Relaxed structures: P63/mmc Cr2AlC(0001) on R-3m NaScO2(10-14)

12 cells of Cr2AlC(0001) on 4 of NaScO2(10-14), with [5-1-40] along [3-2-1-1]; the film is strained by +2.8% and −4.0% in the plane and +0.3% along its normal. The learned potential PET-MAD placed the film on the substrate, for up to three pairs of terminations. DFT then relaxed up to 6 Å on each side of the interface, with the rest of the substrate held and the rest of the film rigid, and the same atoms of each slab alone.

The interface (24 Al, 24 C, 48 Cr, 32 Na, 64 O and 32 Sc atoms), relaxed in r2SCAN+rVV10:
224
Lattice="3.155 6.4756 0 -9.465 6.4756 0 0 0 43.2" pbc="T T F"
Na -1.577 2.211 7.174
O -3.157 4.053 7.211
O -0.002 4.053 7.211
Na -7.887 8.687 7.174
Na -4.732 8.687 7.174
Na -1.577 8.687 7.174
O -6.312 10.529 7.211
O -3.157 10.529 7.211
O 0.001 0.351 7.432
Sc -4.734 5.35 7.405
Sc -1.579 5.35 7.405
Sc 1.576 5.35 7.405
O -6.309 6.827 7.432
O -3.154 6.827 7.432
O 0.001 6.827 7.432
Sc -4.734 11.825 7.405
O -7.888 5.541 9.43
O -4.733 5.541 9.43
O -1.578 5.541 9.43
O 1.577 5.541 9.43
Sc -0.001 0.523 9.524
Sc -6.311 6.999 9.524
Sc -3.156 6.999 9.524
Sc -0.001 6.999 9.524
Na -3.156 3.714 9.561
Na -0.001 3.714 9.561
Na -6.311 10.19 9.561
Na -3.156 10.19 9.561
O -1.577 1.916 9.682
O -7.887 8.392 9.682
O -4.732 8.392 9.682
O -1.577 8.392 9.682
O 0 0.598 11.666
O -6.31 7.073 11.666
O -3.155 7.073 11.666
O 0 7.073 11.666
Sc -1.577 2.028 11.795
Na -4.732 5.265 11.795
Na -1.577 5.265 11.795
Na 1.577 5.265 11.795
Sc -7.888 8.503 11.795
Sc -4.732 8.503 11.795
Sc -1.577 8.503 11.795
Na -4.732 11.741 11.795
O -3.155 3.458 11.923
O 0 3.458 11.923
O -6.31 9.933 11.923
O -3.155 9.933 11.923
O -1.577 2.135 13.925
O -7.887 8.61 13.925
O -4.732 8.61 13.925
O -1.577 8.61 13.925
Na 0 0.327 14.054
Sc -3.155 3.565 14.054
Sc 0 3.565 14.054
Na -6.31 6.803 14.054
Na -3.155 6.802 14.054
Na 0 6.803 14.054
Sc -6.31 10.04 14.054
Sc -3.155 10.04 14.054
O -4.732 4.995 14.182
O -1.577 4.995 14.182
O 1.577 4.995 14.182
O -4.732 11.47 14.182
O -3.155 3.672 16.184
O 0 3.672 16.184
O -6.31 10.147 16.184
O -3.155 10.147 16.184
Na -1.577 1.864 16.312
Sc -4.732 5.102 16.312
Sc -1.577 5.102 16.312
Sc 1.577 5.102 16.312
Na -7.888 8.34 16.312
Na -4.732 8.34 16.312
Na -1.577 8.34 16.312
Sc -4.732 11.577 16.312
O 0 0.056 16.441
O -6.31 6.532 16.441
O -3.155 6.532 16.441
O 0 6.532 16.441
O -4.732 5.209 18.443
O -1.577 5.209 18.443
O 1.577 5.209 18.443
O -4.732 11.685 18.443
Na 0.006 3.394 18.548
Sc 0.002 0.155 18.559
Na -3.161 3.404 18.565
Sc -6.305 6.632 18.57
Sc -3.151 6.644 18.581
Sc -0.006 6.649 18.572
Na -6.307 9.858 18.565
Na -3.153 9.866 18.581
O -1.578 1.598 18.701
O -7.889 8.041 18.683
O -4.728 8.057 18.716
O -1.574 8.058 18.718
O -0.038 0.257 20.671
O -6.308 6.712 20.678
O -3.149 6.746 20.711
O 0.039 6.768 20.689
Sc -1.572 1.729 20.799
Na -4.748 4.921 20.817
Na 1.584 4.913 20.75
Na -1.553 4.957 20.795
Sc -7.891 8.137 20.81
Na -4.733 11.352 20.838
O 0.023 3.129 20.909
Sc -4.722 8.165 20.858
Sc -1.573 8.2 20.884
O -3.143 3.163 20.954
O -6.339 9.576 20.956
O -3.147 9.576 21.027
O -7.965 8.121 22.872
Na -6.319 12.846 22.931
O -1.539 1.915 23.013
Sc 0.017 3.27 23.016
Na -6.369 6.395 22.989
Na -3.083 6.447 23.039
Na 0.053 6.492 22.975
O -4.832 8.193 22.958
O -1.441 8.26 22.966
Sc -3.082 3.315 23.073
O -1.444 4.742 23.132
Sc -6.338 9.603 23.079
O -4.853 11.008 23.242
Sc -3.185 9.652 23.28
O 1.578 4.593 23.523
O -4.713 4.615 23.578
Cr -1.297 2.291 25.261
Cr -1.114 5.005 25.283
Cr 1.671 5.988 25.341
Cr -8.227 7.309 25.291
Cr 1.447 3.526 25.383
Cr -0.897 7.839 25.362
Cr -5.248 10.979 25.357
Cr -3.789 4.048 25.517
Cr -5.806 5.512 25.55
Cr -5.531 8.281 25.457
Cr -3.363 6.752 25.686
Cr -3.082 9.311 25.794
C -0.504 0.883 26.247
C -0.039 6.301 26.231
C -0.308 3.599 26.311
C -2.925 2.523 26.375
C -7.562 5.839 26.372
C -7.304 8.52 26.377
C -6.985 11.176 26.422
C -2.621 5.209 26.479
C -5.002 6.856 26.64
C -4.749 9.589 26.612
C -5.277 4.138 26.748
C -2.318 7.897 26.725
Cr 0.415 2.175 27.416
Cr 0.688 4.884 27.44
Cr 0.974 7.519 27.397
Cr -1.902 3.74 27.485
Cr -6.687 7.096 27.539
Cr -6.094 12.487 27.451
Cr -1.54 6.407 27.556
Cr -6.408 9.765 27.556
Cr -4.251 5.402 27.707
Cr -4.063 8.123 27.745
Cr -1.281 9.15 27.679
Cr -3.82 10.91 27.655
Al -1.173 2.325 29.589
Al 1.412 3.439 29.606
Al -0.884 5.014 29.636
Al 1.717 6.124 29.587
Al -8.298 7.23 29.62
Al -3.473 3.96 29.686
Al -5.92 5.663 29.68
Al -3.213 6.681 29.694
Al -0.583 7.702 29.654
Al -5.706 8.337 29.679
Al -2.999 9.425 29.692
Al -5.426 11.026 29.655
Cr 0.467 2.177 31.731
Cr -1.899 3.796 31.731
Cr 0.73 4.875 31.731
Cr -4.265 5.415 31.731
Cr -1.636 6.494 31.731
Cr -6.631 7.034 31.731
Cr 0.993 7.573 31.731
Cr -4.002 8.113 31.731
Cr -1.373 9.192 31.731
Cr -6.369 9.732 31.731
Cr -3.739 10.811 31.731
Cr -6.106 12.43 31.731
C -0.515 0.917 32.818
C -2.881 2.536 32.818
C -0.252 3.615 32.818
C -5.248 4.155 32.818
C -2.618 5.234 32.818
C -7.614 5.774 32.818
C 0.011 6.314 32.818
C -4.985 6.853 32.818
C -2.356 7.932 32.818
C -7.351 8.472 32.818
C -4.722 9.551 32.818
C -7.088 11.17 32.818
Cr -1.232 2.356 33.885
Cr 1.397 3.435 33.885
Cr -3.598 3.975 33.885
Cr -0.969 5.054 33.885
Cr -5.964 5.594 33.885
Cr 1.66 6.134 33.885
Cr -3.335 6.673 33.885
Cr -8.33 7.213 33.885
Cr -0.706 7.752 33.885
Cr -5.701 8.292 33.885
Cr -3.072 9.371 33.885
Cr -5.438 10.99 33.885
Al 0.424 2.173 36.06
Al -1.943 3.792 36.06
Al 0.687 4.872 36.06
Al -4.309 5.411 36.06
Al -1.68 6.491 36.06
Al -6.675 7.03 36.06
Al 0.95 7.57 36.06
Al -4.046 8.11 36.06
Al -1.417 9.189 36.06
Al -6.412 9.728 36.06
Al -3.783 10.808 36.06
Al -6.149 12.427 36.06

The strained slab of P63/mmc Cr2AlC(0001) alone (24 Al, 24 C and 48 Cr atoms), relaxed in r2SCAN+rVV10:
96
Lattice="3.155 6.4756 0 -9.465 6.4756 0 0 0 24" pbc="T T F"
Cr -1.212 2.415 6.721
Cr 1.417 3.495 6.721
Cr -3.579 4.034 6.721
Cr -0.949 5.114 6.721
Cr -5.944 5.653 6.721
Cr 1.68 6.193 6.721
Cr -3.316 6.732 6.721
Cr -8.311 7.272 6.721
Cr -0.686 7.812 6.721
Cr -5.682 8.351 6.721
Cr -3.052 9.431 6.721
Cr -5.419 11.05 6.721
C -0.496 0.978 7.735
C -2.862 2.597 7.736
C -0.233 3.676 7.735
C -5.229 4.215 7.736
C -2.599 5.295 7.735
C -7.595 5.834 7.735
C 0.03 6.374 7.736
C -4.966 6.914 7.736
C -2.336 7.993 7.735
C -7.332 8.533 7.735
C -4.703 9.612 7.735
C -7.069 11.231 7.735
Cr 0.474 2.239 8.832
Cr -1.892 3.858 8.832
Cr 0.737 4.937 8.832
Cr -4.258 5.477 8.832
Cr -1.629 6.556 8.832
Cr -6.625 7.096 8.832
Cr 1 7.635 8.832
Cr -3.995 8.175 8.832
Cr -1.366 9.254 8.832
Cr -6.361 9.794 8.832
Cr -3.732 10.873 8.832
Cr -6.099 12.492 8.832
Al -1.153 2.422 10.922
Al 1.476 3.501 10.922
Al -3.519 4.041 10.922
Al -0.89 5.12 10.922
Al -5.885 5.66 10.922
Al 1.739 6.199 10.922
Al -3.256 6.739 10.922
Al -8.252 7.279 10.922
Al -0.627 7.818 10.922
Al -5.622 8.358 10.922
Al -2.993 9.437 10.922
Al -5.359 11.056 10.922
Cr 0.482 2.233 13.006
Cr -1.884 3.852 13.006
Cr 0.745 4.931 13.006
Cr -4.25 5.471 13.006
Cr -1.621 6.55 13.006
Cr -6.616 7.09 13.006
Cr 1.008 7.63 13.006
Cr -3.987 8.169 13.006
Cr -1.358 9.248 13.006
Cr -6.353 9.788 13.006
Cr -3.724 10.867 13.006
Cr -6.09 12.486 13.006
C -0.5 0.974 14.094
C -2.866 2.592 14.094
C -0.237 3.672 14.094
C -5.232 4.211 14.094
C -2.603 5.29 14.094
C -7.598 5.83 14.094
C 0.026 6.37 14.094
C -4.969 6.909 14.094
C -2.34 7.989 14.094
C -7.336 8.528 14.094
C -4.706 9.608 14.094
C -7.073 11.226 14.094
Cr -1.216 2.413 15.16
Cr 1.413 3.492 15.16
Cr -3.583 4.031 15.16
Cr -0.954 5.111 15.16
Cr -5.949 5.65 15.16
Cr 1.676 6.19 15.16
Cr -3.32 6.73 15.16
Cr -8.315 7.269 15.16
Cr -0.691 7.809 15.16
Cr -5.686 8.348 15.16
Cr -3.057 9.428 15.16
Cr -5.423 11.047 15.16
Al 0.439 2.23 17.335
Al -1.927 3.849 17.335
Al 0.702 4.928 17.335
Al -4.294 5.468 17.335
Al -1.664 6.547 17.335
Al -6.66 7.087 17.335
Al 0.965 7.626 17.335
Al -4.031 8.166 17.335
Al -1.401 9.245 17.335
Al -6.397 9.785 17.335
Al -3.768 10.864 17.335
Al -6.134 12.483 17.335

The interface (24 Al, 24 C, 48 Cr, 32 Na, 64 O and 32 Sc atoms), relaxed in r2SCAN+rVV10:
224
Lattice="3.155 6.4756 0 -9.465 6.4756 0 0 0 43.2" pbc="T T F"
Na -1.577 2.211 6.839
Na -7.887 8.687 6.839
Na -4.732 8.687 6.839
Na -1.577 8.687 6.839
O -3.157 4.053 6.875
O -0.002 4.053 6.875
O -6.312 10.529 6.875
O -3.157 10.529 6.875
O 0.001 0.351 7.096
Sc -4.734 5.35 7.069
Sc -1.579 5.35 7.069
Sc 1.576 5.35 7.069
O -6.309 6.827 7.096
O -3.154 6.827 7.096
O 0.001 6.827 7.096
Sc -4.734 11.825 7.069
O -7.888 5.541 9.094
O -4.733 5.541 9.094
O -1.578 5.541 9.094
O 1.577 5.541 9.094
Sc -0.001 0.523 9.188
Na -3.156 3.714 9.225
Na -0.001 3.714 9.225
Sc -6.311 6.999 9.188
Sc -3.156 6.999 9.188
Sc -0.001 6.999 9.188
Na -6.311 10.19 9.225
Na -3.156 10.19 9.225
O -1.577 1.916 9.346
O -7.887 8.392 9.346
O -4.732 8.392 9.346
O -1.577 8.392 9.346
O 0 0.598 11.33
O -6.31 7.073 11.33
O -3.155 7.073 11.33
O 0 7.073 11.33
Sc -1.577 2.028 11.459
Na -4.732 5.265 11.459
Na -1.577 5.265 11.459
Na 1.577 5.265 11.459
Sc -7.888 8.503 11.459
Sc -4.732 8.503 11.459
Sc -1.577 8.503 11.459
Na -4.732 11.741 11.459
O -3.155 3.458 11.588
O 0 3.458 11.588
O -6.31 9.933 11.588
O -3.155 9.933 11.588
O -1.577 2.135 13.589
O -7.887 8.61 13.589
O -4.732 8.61 13.589
O -1.577 8.61 13.589
Na 0 0.327 13.718
Sc -3.155 3.565 13.718
Sc 0 3.565 13.718
Na -6.31 6.803 13.718
Na -3.155 6.802 13.718
Na 0 6.803 13.718
Sc -6.31 10.04 13.718
Sc -3.155 10.04 13.718
O -4.732 4.995 13.846
O -1.577 4.995 13.846
O 1.577 4.995 13.846
O -4.732 11.47 13.846
O -3.155 3.672 15.848
O 0 3.672 15.848
O -6.31 10.147 15.848
O -3.155 10.147 15.848
Na -1.577 1.864 15.977
Sc -4.732 5.102 15.977
Sc -1.577 5.102 15.977
Sc 1.577 5.102 15.977
Na -7.888 8.34 15.977
Na -4.732 8.34 15.977
Na -1.577 8.34 15.977
Sc -4.732 11.577 15.977
O 0 0.056 16.105
O -6.31 6.532 16.105
O -3.155 6.532 16.105
O 0 6.532 16.105
O -4.732 5.209 18.107
O -1.577 5.209 18.107
O 1.577 5.209 18.107
O -4.732 11.685 18.107
Sc 0 0.165 18.242
Na -3.159 3.386 18.243
Na 0.002 3.392 18.243
Sc -6.312 6.639 18.234
Sc -3.156 6.638 18.23
Sc 0.006 6.638 18.238
Na -6.312 9.872 18.239
Na -3.149 9.867 18.234
O -1.579 1.583 18.379
O -1.566 8.05 18.366
O -7.896 8.066 18.368
O -4.73 8.055 18.353
O -6.31 6.75 20.34
O 0.004 0.263 20.355
Na -1.589 4.909 20.427
O -3.149 6.72 20.355
O -0.004 6.704 20.375
Na -4.726 11.401 20.446
Sc -1.578 1.663 20.535
Na -4.716 4.92 20.487
Na 1.57 4.928 20.516
Sc -4.728 8.149 20.49
Sc -1.581 8.135 20.509
Sc -7.877 8.155 20.514
O -6.336 9.602 20.643
O -3.14 9.565 20.592
O -3.119 3.102 20.7
O -0.016 3.151 20.762
O -4.737 8.286 22.547
O -1.56 1.7 22.577
O -1.598 8.224 22.573
O -7.851 8.26 22.574
Sc -6.219 9.679 22.743
Sc -3.157 9.763 22.68
O -4.734 11.047 22.681
Sc -3.24 3.126 22.815
O -4.677 4.538 22.753
Na -6.317 6.402 22.846
Na -6.23 12.875 22.844
Sc 0.015 3.018 22.865
Na -3.28 6.503 22.943
Na 0.002 6.479 22.92
O 1.487 4.603 23.271
O -1.569 4.176 23.749
Al 1.514 4.774 25.107
Al -1.401 3.904 25.558
Al 0.84 2.279 25.89
Al -6.187 7.077 25.927
Al 1.35 7.566 25.918
Al -3.535 8.209 25.889
Al -5.85 9.783 25.918
Al -3.281 10.859 25.94
Al -5.606 12.457 25.921
Al -4.043 2.78 25.96
Al -3.859 5.545 25.982
Al -1.18 6.612 25.988
Cr -0.774 2.436 27.922
Cr -0.501 5.113 27.901
Cr 2.164 6.184 27.939
Cr -7.837 7.29 27.943
Cr -7.559 9.998 27.931
Cr -3.109 4.053 27.964
Cr -5.461 5.661 28.007
Cr -2.842 6.76 28.013
Cr -0.219 7.821 28.012
Cr -5.184 8.354 27.966
Cr -2.56 9.432 28.007
Cr -4.918 11.056 27.978
C -0.038 0.99 28.998
C -2.388 2.612 29.044
C 0.239 3.682 28.983
C -2.113 5.303 29.029
C 0.501 6.363 29.013
C -6.864 8.555 29.013
C -6.584 11.238 29.032
C -4.746 4.225 29.068
C -7.124 5.853 29.052
C -4.495 6.925 29.076
C -1.857 8.002 29.093
C -4.223 9.62 29.063
Cr -1.671 1.154 30.103
Cr 0.94 2.252 30.084
Cr -4.027 2.791 30.144
Cr -1.398 3.863 30.097
Cr -6.405 4.411 30.139
Cr 1.21 4.936 30.086
Cr -3.765 5.482 30.135
Cr -8.781 6.033 30.104
Cr -1.134 6.545 30.126
Cr -6.159 7.118 30.122
Cr -3.517 8.186 30.148
Cr -5.888 9.802 30.113
Al -0.68 2.435 32.199
Al -3.046 4.053 32.199
Al -0.417 5.133 32.199
Al -5.412 5.672 32.199
Al 2.212 6.212 32.199
Al -2.783 6.752 32.199
Al -7.779 7.291 32.199
Al -0.154 7.831 32.199
Al -5.149 8.37 32.199
Al -2.52 9.45 32.199
Al -7.516 9.989 32.199
Al -4.887 11.069 32.199
Cr -1.659 1.176 34.307
Cr 0.97 2.256 34.307
Cr -4.025 2.795 34.307
Cr -1.396 3.874 34.307
Cr -6.391 4.414 34.307
Cr 1.233 4.954 34.307
Cr -3.762 5.493 34.307
Cr -8.758 6.033 34.307
Cr -1.133 6.573 34.307
Cr -6.128 7.112 34.307
Cr -3.499 8.191 34.307
Cr -5.865 9.81 34.307
C -0.012 0.995 35.41
C -2.378 2.614 35.41
C 0.251 3.693 35.41
C -4.744 4.233 35.41
C -2.115 5.312 35.41
C -7.111 5.852 35.41
C 0.514 6.391 35.41
C -4.482 6.931 35.41
C -1.852 8.01 35.41
C -6.848 8.55 35.41
C -4.219 9.629 35.41
C -6.585 11.248 35.41
Cr -0.731 2.432 36.439
Cr -3.098 4.051 36.439
Cr -0.468 5.13 36.439
Cr -5.464 5.67 36.439
Cr 2.161 6.209 36.439
Cr -2.835 6.749 36.439
Cr -7.83 7.289 36.439
Cr -0.205 7.828 36.439
Cr -5.201 8.368 36.439
Cr -2.572 9.447 36.439
Cr -7.567 9.987 36.439
Cr -4.938 11.066 36.439

The strained slab of P63/mmc Cr2AlC(0001) alone (24 Al, 24 C and 48 Cr atoms), relaxed in r2SCAN+rVV10:
96
Lattice="3.155 6.4756 0 -9.465 6.4756 0 0 0 24" pbc="T T F"
Al -1.688 1.19 6.772
Al 0.941 2.27 6.772
Al -4.054 2.809 6.772
Al -1.425 3.889 6.772
Al -6.42 4.428 6.772
Al 1.204 4.968 6.772
Al -3.791 5.508 6.772
Al -8.786 6.047 6.772
Al -1.162 6.587 6.772
Al -6.157 7.126 6.772
Al -3.528 8.206 6.772
Al -5.894 9.825 6.772
Cr -0.722 2.449 8.861
Cr -3.088 4.068 8.861
Cr -0.459 5.147 8.861
Cr -5.454 5.687 8.861
Cr 2.17 6.226 8.861
Cr -2.825 6.766 8.861
Cr -7.821 7.306 8.861
Cr -0.196 7.845 8.861
Cr -5.192 8.385 8.861
Cr -2.562 9.464 8.861
Cr -7.558 10.004 8.861
Cr -4.929 11.083 8.861
C -0.008 1.01 9.937
C -2.374 2.629 9.937
C 0.255 3.709 9.937
C -4.741 4.248 9.937
C -2.111 5.328 9.937
C -7.107 5.867 9.937
C 0.518 6.407 9.937
C -4.478 6.947 9.937
C -1.848 8.026 9.937
C -6.844 8.565 9.937
C -4.215 9.645 9.937
C -6.581 11.264 9.937
Cr -1.661 1.191 11.014
Cr 0.968 2.27 11.014
Cr -4.027 2.81 11.014
Cr -1.398 3.889 11.014
Cr -6.394 4.429 11.014
Cr 1.231 4.968 11.014
Cr -3.764 5.508 11.014
Cr -8.76 6.048 11.014
Cr -1.135 6.587 11.014
Cr -6.131 7.127 11.014
Cr -3.501 8.206 11.014
Cr -5.868 9.825 11.014
Al -0.67 2.457 13.098
Al -3.036 4.076 13.098
Al -0.407 5.155 13.098
Al -5.403 5.695 13.098
Al 2.222 6.234 13.098
Al -2.773 6.774 13.098
Al -7.769 7.314 13.098
Al -0.144 7.853 13.098
Al -5.14 8.393 13.098
Al -2.511 9.472 13.098
Al -7.506 10.012 13.098
Al -4.877 11.091 13.098
Cr -1.649 1.198 15.206
Cr 0.98 2.278 15.206
Cr -4.015 2.817 15.206
Cr -1.386 3.897 15.206
Cr -6.381 4.436 15.206
Cr 1.243 4.976 15.206
Cr -3.752 5.516 15.206
Cr -8.748 6.055 15.206
Cr -1.123 6.595 15.206
Cr -6.119 7.135 15.206
Cr -3.489 8.214 15.206
Cr -5.856 9.833 15.206
C -0.002 1.017 16.31
C -2.368 2.636 16.31
C 0.261 3.716 16.31
C -4.735 4.255 16.31
C -2.105 5.334 16.31
C -7.101 5.874 16.31
C 0.524 6.414 16.31
C -4.472 6.953 16.31
C -1.843 8.033 16.31
C -6.838 8.572 16.31
C -4.209 9.651 16.31
C -6.575 11.27 16.31
Cr -0.721 2.454 17.338
Cr -3.088 4.073 17.338
Cr -0.459 5.152 17.338
Cr -5.454 5.692 17.338
Cr 2.17 6.232 17.338
Cr -2.825 6.771 17.338
Cr -7.82 7.311 17.338
Cr -0.196 7.851 17.338
Cr -5.191 8.39 17.338
Cr -2.562 9.469 17.338
Cr -7.557 10.009 17.338
Cr -4.928 11.088 17.338
